Relaxed structures from a DFT study of Ta on Ag's site at the coherent twin boundary on (111) in Ag (Fm-3m)

They can include metastable forms and reference structures, such as a clean host or a free molecule. Learned potentials proposed many of the starting structures, and made any amorphous part.

A guest at one site (Ag167Ta), relaxed in r2SCAN:
168
Lattice="8.7081 -5.0276 0 0 10.0552 0 0 0 33.2044" pbc="T T T"
Ag 5.804 -3.351 2.361
Ag 1.452 -0.838 2.358
Ag 4.352 -0.838 2.361
Ag 7.257 -0.839 2.361
Ag 0 1.677 2.358
Ag 2.905 1.677 2.361
Ag 5.806 1.677 2.361
Ag 1.451 4.188 2.361
Ag 4.356 4.19 2.361
Ag 7.256 4.189 2.358
Ag 0 6.701 2.361
Ag 2.902 6.705 2.361
Ag 7.266 -4.195 4.738
Ag 2.903 -1.676 4.731
Ag 5.801 -1.676 4.729
Ag 1.442 0.833 4.738
Ag 4.356 0.841 4.729
Ag 7.258 0.834 4.729
Ag 0 3.353 4.731
Ag 2.907 3.352 4.729
Ag 5.805 3.351 4.731
Ag 1.45 5.862 4.729
Ag 4.352 5.869 4.729
Ag 0 8.39 4.738
Ag 4.351 -2.512 7.104
Ag 7.262 -2.53 7.104
Ta 0 0 7.104
Ag 2.886 0.003 7.104
Ag 5.805 0 7.104
Ag 1.446 2.498 7.104
Ag 4.357 2.515 7.104
Ag 7.268 2.527 7.104
Ag 0 5.024 7.104
Ag 2.903 5.028 7.104
Ag 5.822 5.031 7.104
Ag 1.44 7.554 7.104
Ag 7.266 -4.195 9.47
Ag 2.903 -1.676 9.477
Ag 5.801 -1.676 9.479
Ag 1.442 0.833 9.47
Ag 4.356 0.841 9.479
Ag 7.258 0.834 9.479
Ag 0 3.353 9.477
Ag 2.907 3.352 9.479
Ag 5.805 3.351 9.477
Ag 1.45 5.862 9.479
Ag 4.352 5.869 9.479
Ag 0 8.39 9.47
Ag 5.804 -3.351 11.848
Ag 1.452 -0.838 11.85
Ag 4.352 -0.838 11.847
Ag 7.257 -0.839 11.847
Ag 0 1.677 11.85
Ag 2.905 1.677 11.848
Ag 5.806 1.677 11.847
Ag 1.451 4.188 11.847
Ag 4.356 4.19 11.847
Ag 7.256 4.189 11.85
Ag 0 6.701 11.848
Ag 2.902 6.705 11.847
Ag 4.352 -2.513 14.226
Ag 7.256 -2.513 14.214
Ag 0 0 14.219
Ag 2.904 0 14.214
Ag 5.805 0 14.219
Ag 1.452 2.514 14.214
Ag 4.356 2.515 14.226
Ag 7.257 2.513 14.214
Ag 0 5.025 14.226
Ag 2.903 5.028 14.219
Ag 5.804 5.028 14.214
Ag 1.451 7.54 14.214
Ag 7.257 -4.19 16.587
Ag 2.9 -1.674 16.589
Ag 5.808 -1.676 16.59
Ag 1.452 0.838 16.587
Ag 4.352 0.836 16.59
Ag 7.256 0.84 16.59
Ag 0 3.349 16.589
Ag 2.9 3.351 16.59
Ag 5.808 3.353 16.589
Ag 1.452 5.868 16.59
Ag 4.356 5.864 16.59
Ag 0 8.379 16.587
Ag 5.806 -3.352 18.961
Ag 1.45 -0.837 18.962
Ag 4.354 -0.84 18.959
Ag 7.259 -0.837 18.959
Ag 0 1.674 18.962
Ag 2.902 1.676 18.961
Ag 5.804 1.677 18.959
Ag 1.449 4.191 18.959
Ag 4.354 4.187 18.959
Ag 7.258 4.191 18.962
Ag 0 6.704 18.961
Ag 2.904 6.705 18.959
Ag 4.355 -2.514 21.334
Ag 7.257 -2.513 21.33
Ag 0 0 21.335
Ag 2.904 0 21.33
Ag 5.805 0 21.327
Ag 1.451 2.515 21.33
Ag 4.353 2.513 21.334
Ag 7.256 2.513 21.33
Ag 0 5.028 21.334
Ag 2.903 5.028 21.327
Ag 5.804 5.027 21.33
Ag 1.452 7.541 21.33
Ag 7.256 -4.189 23.706
Ag 2.902 -1.675 23.706
Ag 5.806 -1.675 23.706
Ag 1.452 0.838 23.706
Ag 4.355 0.836 23.706
Ag 7.255 0.838 23.706
Ag 0 3.35 23.706
Ag 2.902 3.353 23.706
Ag 5.807 3.352 23.706
Ag 1.453 5.866 23.706
Ag 4.353 5.864 23.706
Ag 0 8.379 23.706
Ag 4.355 -2.514 26.079
Ag 7.257 -2.513 26.082
Ag 0 0 26.078
Ag 2.904 0 26.082
Ag 5.805 0 26.086
Ag 1.451 2.515 26.082
Ag 4.353 2.513 26.079
Ag 7.256 2.513 26.082
Ag 0 5.028 26.079
Ag 2.903 5.028 26.086
Ag 5.804 5.027 26.082
Ag 1.452 7.541 26.082
Ag 5.806 -3.352 28.452
Ag 1.45 -0.837 28.451
Ag 4.354 -0.84 28.453
Ag 7.259 -0.837 28.453
Ag 0 1.674 28.451
Ag 2.902 1.676 28.452
Ag 5.804 1.677 28.453
Ag 1.449 4.191 28.453
Ag 4.354 4.187 28.453
Ag 7.258 4.191 28.451
Ag 0 6.704 28.452
Ag 2.904 6.705 28.453
Ag 7.257 -4.19 30.826
Ag 2.9 -1.674 30.823
Ag 5.808 -1.676 30.823
Ag 1.452 0.838 30.826
Ag 4.352 0.836 30.823
Ag 7.256 0.84 30.823
Ag 0 3.349 30.823
Ag 2.9 3.351 30.823
Ag 5.808 3.353 30.823
Ag 1.452 5.868 30.823
Ag 4.356 5.864 30.823
Ag 0 8.379 30.826
Ag 4.352 -2.513 33.187
Ag 7.256 -2.513 33.198
Ag 0 0 33.194
Ag 2.904 0 33.198
Ag 5.805 0 33.194
Ag 1.452 2.514 33.198
Ag 4.356 2.515 33.187
Ag 7.257 2.513 33.198
Ag 0 5.025 33.187
Ag 2.903 5.028 33.194
Ag 5.804 5.028 33.198
Ag 1.451 7.54 33.198

A guest at one site (Ag167Ta), relaxed in r2SCAN:
168
Lattice="8.7081 -5.0276 0 0 10.0552 0 0 0 33.2044" pbc="T T T"
Ag 5.804 -3.351 2.36
Ag 1.451 -0.829 2.373
Ag 4.359 -0.841 2.356
Ag 7.256 -0.837 2.36
Ag 0.008 1.671 2.373
Ag 2.895 1.671 2.373
Ag 5.806 1.676 2.36
Ag 1.451 4.195 2.356
Ag 4.355 4.19 2.36
Ag 7.252 4.187 2.356
Ag 0 6.702 2.36
Ag 2.903 6.702 2.36
Ag 7.272 -4.19 4.729
Ag 2.895 -1.662 4.729
Ag 5.806 -1.676 4.729
Ta 1.451 0.838 4.731
Ag 4.339 0.838 4.729
Ag 7.257 0.838 4.729
Ag 0.008 3.338 4.729
Ag 2.895 3.338 4.729
Ag 5.805 3.351 4.729
Ag 1.451 5.866 4.729
Ag 4.354 5.866 4.729
Ag 0.008 8.393 4.729
Ag 4.355 -2.513 7.102
Ag 7.253 -2.511 7.108
Ag 0.009 0.005 7.091
Ag 2.894 0.005 7.091
Ag 5.805 -0.001 7.102
Ag 1.451 2.504 7.091
Ag 4.358 2.516 7.108
Ag 7.256 2.514 7.102
Ag 0.001 5.028 7.102
Ag 2.902 5.028 7.102
Ag 5.805 5.027 7.102
Ag 1.451 7.537 7.108
Ag 2.906 -1.676 9.481
Ag 5.805 -1.675 9.471
Ag 1.451 0.838 9.474
Ag 4.356 0.835 9.481
Ag 7.257 0.838 9.47
Ag 0.002 3.354 9.481
Ag 2.901 3.354 9.481
Ag 5.806 3.352 9.471
Ag 8.705 3.352 9.481
Ag 1.451 5.865 9.471
Ag 4.354 5.866 9.47
Ag 7.255 5.863 9.481
Ag 5.802 -3.349 11.846
Ag 1.451 -0.837 11.845
Ag 7.253 -0.837 11.846
Ag 0 1.676 11.845
Ag 2.902 1.676 11.845
Ag 5.809 1.679 11.846
Ag 4.358 4.191 11.846
Ag 0.001 6.699 11.846
Ag 2.902 6.699 11.846
Ag 4.354 -0.838 11.851
Ag 1.451 4.189 11.851
Ag 7.257 4.19 11.851
Ag 7.258 -2.514 14.215
Ag 0 0 14.218
Ag 2.903 0 14.218
Ag 5.804 0.002 14.219
Ag 8.707 -0.002 14.219
Ag 1.451 2.514 14.218
Ag 4.353 2.513 14.215
Ag 7.259 2.514 14.219
Ag 2.904 5.025 14.219
Ag 5.806 5.03 14.219
Ag 1.451 7.542 14.215
Ag 4.351 7.541 14.219
Ag 7.258 -4.189 16.591
Ag 2.902 -1.675 16.591
Ag 5.806 -1.676 16.586
Ag 1.451 0.838 16.586
Ag 4.353 0.838 16.591
Ag 7.257 0.838 16.591
Ag 0 3.351 16.591
Ag 2.902 3.351 16.591
Ag 5.805 3.352 16.586
Ag 1.451 5.866 16.586
Ag 4.354 5.866 16.591
Ag 0.001 8.38 16.591
Ag 5.806 -3.351 18.96
Ag 1.451 -0.836 18.96
Ag 4.356 -0.839 18.961
Ag 7.257 -0.839 18.96
Ag 0.002 1.675 18.96
Ag 2.901 1.675 18.96
Ag 5.805 1.676 18.96
Ag 1.451 4.192 18.961
Ag 4.354 4.189 18.96
Ag 7.255 4.189 18.961
Ag 0.001 6.704 18.96
Ag 2.902 6.704 18.96
Ag 7.259 -2.515 21.331
Ag -0.001 0 21.331
Ag 2.903 0 21.331
Ag 5.806 0.001 21.332
Ag 8.707 0 21.332
Ag 1.451 2.515 21.331
Ag 4.352 2.513 21.331
Ag 7.257 2.513 21.332
Ag 2.904 5.028 21.332
Ag 5.805 5.028 21.332
Ag 1.451 7.544 21.331
Ag 4.354 7.54 21.332
Ag 2.904 -1.676 23.708
Ag 5.807 -1.677 23.704
Ag 1.451 0.838 23.703
Ag 4.355 0.837 23.708
Ag 7.257 0.838 23.712
Ag 0 3.353 23.708
Ag 2.903 3.353 23.708
Ag 5.804 3.351 23.704
Ag 8.707 3.351 23.708
Ag 1.451 5.867 23.704
Ag 4.354 5.866 23.712
Ag 7.256 5.865 23.708
Ag 4.356 -2.512 26.083
Ag 7.258 -2.514 26.082
Ag 0.002 0.001 26.082
Ag 2.901 0.001 26.082
Ag 5.805 -0.003 26.083
Ag 1.451 2.512 26.082
Ag 4.353 2.513 26.082
Ag 7.255 2.515 26.083
Ag 0.002 5.029 26.083
Ag 2.9 5.029 26.083
Ag 5.806 5.025 26.083
Ag 1.451 7.542 26.082
Ag 5.807 -3.354 28.453
Ag 1.451 -0.838 28.457
Ag 4.352 -0.837 28.454
Ag 7.259 -0.838 28.453
Ag 0 1.676 28.457
Ag 2.903 1.676 28.457
Ag 5.804 1.674 28.453
Ag 1.451 4.187 28.454
Ag 4.352 4.189 28.453
Ag 7.259 4.191 28.454
Ag -0.001 6.706 28.453
Ag 2.903 6.706 28.453
Ag 7.256 -4.189 30.83
Ag 2.903 -1.676 30.83
Ag 5.803 -1.674 30.817
Ag 1.451 0.838 30.824
Ag 4.354 0.838 30.83
Ag 7.257 0.838 30.822
Ag 0 3.352 30.83
Ag 2.903 3.352 30.83
Ag 5.808 3.353 30.817
Ag 1.451 5.863 30.817
Ag 4.354 5.866 30.822
Ag 0 8.379 30.83
Ag 4.354 -2.514 33.194
Ag 7.255 -2.513 33.196
Ag 0 0 33.196
Ag 2.903 0 33.196
Ag 5.805 0 33.194
Ag 1.451 2.514 33.196
Ag 4.356 2.515 33.196
Ag 7.257 2.514 33.194
Ag 0 5.027 33.194
Ag 2.903 5.027 33.194
Ag 5.806 5.028 33.194
Ag 1.451 7.539 33.196

A guest at one site (Ag167Ta), relaxed in r2SCAN:
168
Lattice="8.7081 -5.0276 0 0 10.0552 0 0 0 33.2044" pbc="T T T"
Ag 2.903 0.009 0.002
Ag 1.459 2.509 0.002
Ag 4.347 2.509 0.002
Ag 5.805 -3.352 2.359
Ag 1.459 -0.825 2.359
Ag 4.346 -0.825 2.359
Ag 7.257 -0.838 2.359
Ag 0.015 1.676 2.359
Ta 2.903 1.676 2.358
Ag 5.79 1.676 2.359
Ag 1.459 4.176 2.359
Ag 4.346 4.176 2.359
Ag 7.257 4.19 2.359
Ag 0 6.703 2.359
Ag 2.903 6.703 2.359
Ag 5.807 -1.677 4.728
Ag 8.704 -1.673 4.732
Ag 1.459 0.842 4.715
Ag 4.347 0.842 4.715
Ag 7.258 0.837 4.728
Ag 2.903 3.343 4.715
Ag 5.81 3.354 4.732
Ag 8.707 3.351 4.728
Ag 1.451 5.867 4.728
Ag 4.354 5.867 4.728
Ag 7.256 5.865 4.728
Ag 2.903 8.374 4.732
Ag 4.354 -2.513 7.102
Ag 7.258 -2.514 7.102
Ag 2.903 0.001 7.101
Ag 5.807 -0.001 7.101
Ag 1.452 2.513 7.101
Ag 4.353 2.513 7.101
Ag 7.256 2.513 7.102
Ag 0.001 5.027 7.102
Ag 2.903 5.029 7.101
Ag 5.805 5.027 7.102
Ag 8.707 5.027 7.101
Ag 1.451 7.542 7.102
Ag 5.806 -1.678 9.478
Ag 8.707 -1.675 9.476
Ag 1.452 0.838 9.474
Ag 4.354 0.838 9.474
Ag 7.259 0.838 9.478
Ag 8.707 3.349 9.478
Ag 2.903 3.351 9.474
Ag 5.807 3.353 9.476
Ag 1.45 5.868 9.478
Ag 4.356 5.868 9.478
Ag 7.254 5.866 9.478
Ag 2.903 8.378 9.476
Ag 1.452 -0.838 11.846
Ag 4.353 -0.838 11.846
Ag 7.256 -0.837 11.845
Ag 0 1.677 11.846
Ag 2.903 1.676 11.846
Ag 5.805 1.677 11.846
Ag 1.451 4.189 11.846
Ag 4.354 4.189 11.846
Ag 7.258 4.19 11.845
Ag 2.903 6.702 11.845
Ag 5.805 -3.352 11.854
Ag 0 6.703 11.854
Ag 4.352 -2.513 14.219
Ag 7.258 -2.512 14.219
Ag 0.001 0.001 14.218
Ag 2.903 0.001 14.22
Ag 5.804 0.001 14.218
Ag 1.452 2.513 14.22
Ag 4.353 2.513 14.22
Ag 7.255 2.515 14.219
Ag -0.001 5.026 14.219
Ag 2.903 5.027 14.218
Ag 5.806 5.026 14.219
Ag 1.453 7.542 14.219
Ag 7.257 -4.19 16.589
Ag 5.805 -1.675 16.589
Ag 8.706 -1.675 16.592
Ag 1.452 0.839 16.59
Ag 4.353 0.839 16.59
Ag 7.256 0.838 16.589
Ag 2.903 3.35 16.59
Ag 5.807 3.353 16.592
Ag 1.452 5.865 16.589
Ag 4.354 5.865 16.589
Ag 0 8.38 16.589
Ag 2.903 8.377 16.592
Ag 5.805 -3.352 18.961
Ag 1.451 -0.838 18.961
Ag 4.354 -0.838 18.961
Ag 7.256 -0.838 18.961
Ag 0 1.676 18.961
Ag 2.903 1.676 18.961
Ag 5.805 1.676 18.961
Ag 1.452 4.19 18.961
Ag 4.354 4.19 18.961
Ag 7.257 4.19 18.961
Ag 0 6.703 18.961
Ag 2.903 6.703 18.961
Ag 4.354 -2.513 21.333
Ag 7.257 -2.514 21.333
Ag 2.903 0.002 21.331
Ag 5.807 -0.001 21.332
Ag 1.453 2.513 21.331
Ag 4.353 2.513 21.331
Ag 7.256 2.514 21.333
Ag 0 5.027 21.333
Ag 2.903 5.029 21.332
Ag 5.805 5.027 21.333
Ag 8.707 5.027 21.332
Ag 1.452 7.542 21.333
Ag 2.903 -1.674 23.708
Ag 5.807 -1.675 23.708
Ag 1.452 0.839 23.707
Ag 4.353 0.839 23.707
Ag 7.257 0.836 23.708
Ag 0.001 3.351 23.708
Ag 2.903 3.351 23.707
Ag 5.804 3.351 23.708
Ag 8.706 3.353 23.708
Ag 1.453 5.867 23.708
Ag 4.352 5.867 23.708
Ag 7.257 5.863 23.708
Ag 4.355 -2.511 26.083
Ag 7.258 -2.516 26.083
Ag 0.002 0.001 26.083
Ag 2.903 0 26.086
Ag 5.803 0.001 26.083
Ag 1.451 2.514 26.086
Ag 4.354 2.514 26.086
Ag 7.255 2.512 26.083
Ag 0.003 5.027 26.083
Ag 2.903 5.025 26.083
Ag 5.803 5.027 26.083
Ag 1.45 7.544 26.083
Ag 7.254 -0.836 28.447
Ag 7.259 4.191 28.447
Ag 2.903 6.7 28.447
Ag 5.805 -3.352 28.452
Ag 1.451 -0.838 28.459
Ag 4.354 -0.838 28.459
Ag 0 1.676 28.459
Ag 2.903 1.676 28.454
Ag 5.806 1.676 28.459
Ag 1.451 4.19 28.459
Ag 4.354 4.19 28.459
Ag 0 6.703 28.452
Ag 7.257 -4.19 30.824
Ag 5.805 -1.676 30.824
Ag 8.706 -1.675 30.826
Ag 1.452 0.838 30.826
Ag 4.354 0.838 30.826
Ag 7.256 0.838 30.824
Ag 2.903 3.352 30.826
Ag 5.807 3.353 30.826
Ag 1.451 5.865 30.824
Ag 4.354 5.865 30.824
Ag 0 8.38 30.824
Ag 2.903 8.377 30.826
Ag 7.256 -2.513 33.194
Ag 5.81 -0.003 33.19
Ag 8.707 0.001 33.194
Ag 7.258 2.514 33.194
Ag 2.903 5.033 33.19
Ag 5.806 5.028 33.194
Ag 8.703 5.025 33.19
Ag 1.451 7.54 33.194
Ag 4.354 7.54 33.194

A guest at one site (Ag167Ta), relaxed in r2SCAN:
168
Lattice="8.7081 -5.0276 0 0 10.0552 0 0 0 33.2044" pbc="T T T"
Ag 1.444 -0.834 2.344
Ag 0 1.667 2.344
Ag 7.264 4.194 2.344
Ag 5.801 -3.349 2.361
Ag 4.355 -0.838 2.358
Ag 7.257 -0.837 2.358
Ag 2.907 1.679 2.361
Ag 5.804 1.675 2.358
Ag 1.451 4.191 2.358
Ag 4.353 4.189 2.358
Ag 0 6.698 2.361
Ag 2.904 6.703 2.358
Ag 7.257 -4.19 4.726
Ag 2.905 -1.677 4.725
Ag 5.806 -1.676 4.727
Ag 1.451 0.838 4.726
Ag 4.354 0.838 4.727
Ag 7.257 0.838 4.727
Ag 0 3.354 4.725
Ag 2.902 3.352 4.727
Ag 5.803 3.351 4.725
Ag 1.451 5.866 4.727
Ag 4.354 5.865 4.727
Ag 0 8.38 4.726
Ag 4.358 -2.516 7.109
Ag 7.257 -2.513 7.096
Ag 0 0 7.101
Ag 2.903 -0.001 7.096
Ag 5.805 0 7.105
Ag 1.451 2.515 7.096
Ag 4.351 2.512 7.109
Ag 7.256 2.514 7.096
Ag 0 5.032 7.109
Ag 2.903 5.028 7.105
Ag 5.805 5.027 7.096
Ag 1.452 7.541 7.096
Ag 7.256 -4.189 9.473
Ag 2.902 -1.676 9.473
Ag 5.809 -1.676 9.479
Ag 1.452 0.838 9.473
Ag 4.352 0.835 9.479
Ag 7.256 0.841 9.479
Ag 0 3.351 9.473
Ag 2.899 3.351 9.479
Ag 5.806 3.352 9.473
Ag 1.452 5.869 9.479
Ag 4.356 5.863 9.479
Ag 0 8.379 9.473
Ag 5.806 -3.352 11.849
Ag 1.45 -0.837 11.847
Ag 4.353 -0.84 11.848
Ag 7.259 -0.838 11.848
Ag 0 1.675 11.847
Ag 2.903 1.676 11.849
Ag 5.804 1.678 11.848
Ag 1.449 4.19 11.848
Ag 4.355 4.187 11.848
Ag 7.258 4.19 11.847
Ag 0 6.704 11.849
Ag 2.904 6.706 11.848
Ag 4.354 -2.514 14.223
Ag 7.257 -2.513 14.219
Ag 0 0 14.221
Ag 2.903 0 14.219
Ag 5.805 0 14.214
Ag 1.451 2.514 14.219
Ag 4.354 2.514 14.223
Ag 7.256 2.514 14.219
Ag 0 5.027 14.223
Ag 2.903 5.028 14.214
Ag 5.805 5.027 14.219
Ag 1.452 7.541 14.219
Ag 7.256 -4.19 16.59
Ag 2.901 -1.675 16.591
Ag 5.806 -1.675 16.59
Ag 1.452 0.838 16.59
Ag 4.355 0.837 16.59
Ag 7.255 0.838 16.59
Ag 0 3.35 16.591
Ag 2.902 3.353 16.59
Ag 5.807 3.353 16.591
Ag 1.453 5.865 16.59
Ag 4.353 5.864 16.59
Ag 0 8.379 16.59
Ag 5.803 -3.35 18.96
Ag 1.449 -0.837 18.962
Ag 4.353 -0.839 18.963
Ag 7.258 -0.838 18.963
Ag 0 1.673 18.962
Ag 2.905 1.677 18.96
Ag 5.805 1.677 18.963
Ag 1.451 4.189 18.963
Ag 4.355 4.189 18.963
Ag 7.259 4.191 18.962
Ag 0 6.701 18.96
Ag 2.903 6.704 18.963
Ag 4.354 -2.514 21.336
Ag 7.257 -2.515 21.331
Ag 0 0 21.339
Ag 2.901 0.001 21.331
Ag 5.805 0 21.332
Ag 1.451 2.512 21.331
Ag 4.354 2.514 21.336
Ag 7.258 2.514 21.331
Ag 0 5.027 21.336
Ag 2.903 5.028 21.332
Ag 5.807 5.029 21.331
Ag 1.45 7.542 21.331
Ag 7.256 -4.189 23.712
Ag 2.9 -1.675 23.709
Ag 5.807 -1.676 23.708
Ag 1.452 0.838 23.712
Ag 4.353 0.836 23.708
Ag 7.256 0.84 23.708
Ag 0 3.349 23.709
Ag 2.901 3.351 23.708
Ag 5.808 3.353 23.709
Ag 1.452 5.868 23.708
Ag 4.355 5.864 23.708
Ag 0 8.379 23.712
Ag 4.352 -2.512 26.076
Ag 7.256 -2.513 26.089
Ag 0 0 26.084
Ag 2.903 0 26.089
Ag 5.805 0 26.081
Ag 1.452 2.514 26.089
Ag 4.357 2.515 26.076
Ag 7.257 2.513 26.089
Ag 0 5.025 26.076
Ag 2.903 5.028 26.081
Ag 5.805 5.028 26.089
Ag 1.451 7.541 26.089
Ag 5.804 -3.351 28.455
Ag 1.451 -0.838 28.455
Ag 4.354 -0.838 28.454
Ag 7.257 -0.838 28.454
Ag 0 1.676 28.455
Ag 2.905 1.677 28.455
Ag 5.806 1.676 28.454
Ag 1.451 4.189 28.454
Ag 4.354 4.19 28.454
Ag 7.257 4.19 28.455
Ag 0 6.701 28.455
Ag 2.902 6.704 28.454
Ag 7.264 -4.194 30.837
Ag 2.907 -1.679 30.82
Ag 5.804 -1.675 30.823
Ag 1.444 0.834 30.837
Ag 4.355 0.838 30.823
Ag 7.257 0.837 30.823
Ag 5.801 3.349 30.82
Ag 0 3.357 30.82
Ag 2.904 3.352 30.823
Ag 1.451 5.864 30.823
Ag 4.353 5.866 30.823
Ag 0 8.388 30.837
Ag 4.354 -2.514 33.193
Ag 7.264 -2.527 33.193
Ta 0 0 33.193
Ag 2.888 0 33.193
Ag 5.805 0 33.193
Ag 1.444 2.501 33.193
Ag 4.354 2.514 33.193
Ag 7.264 2.527 33.193
Ag 0 5.028 33.193
Ag 2.903 5.028 33.193
Ag 5.821 5.028 33.193
Ag 1.444 7.555 33.193
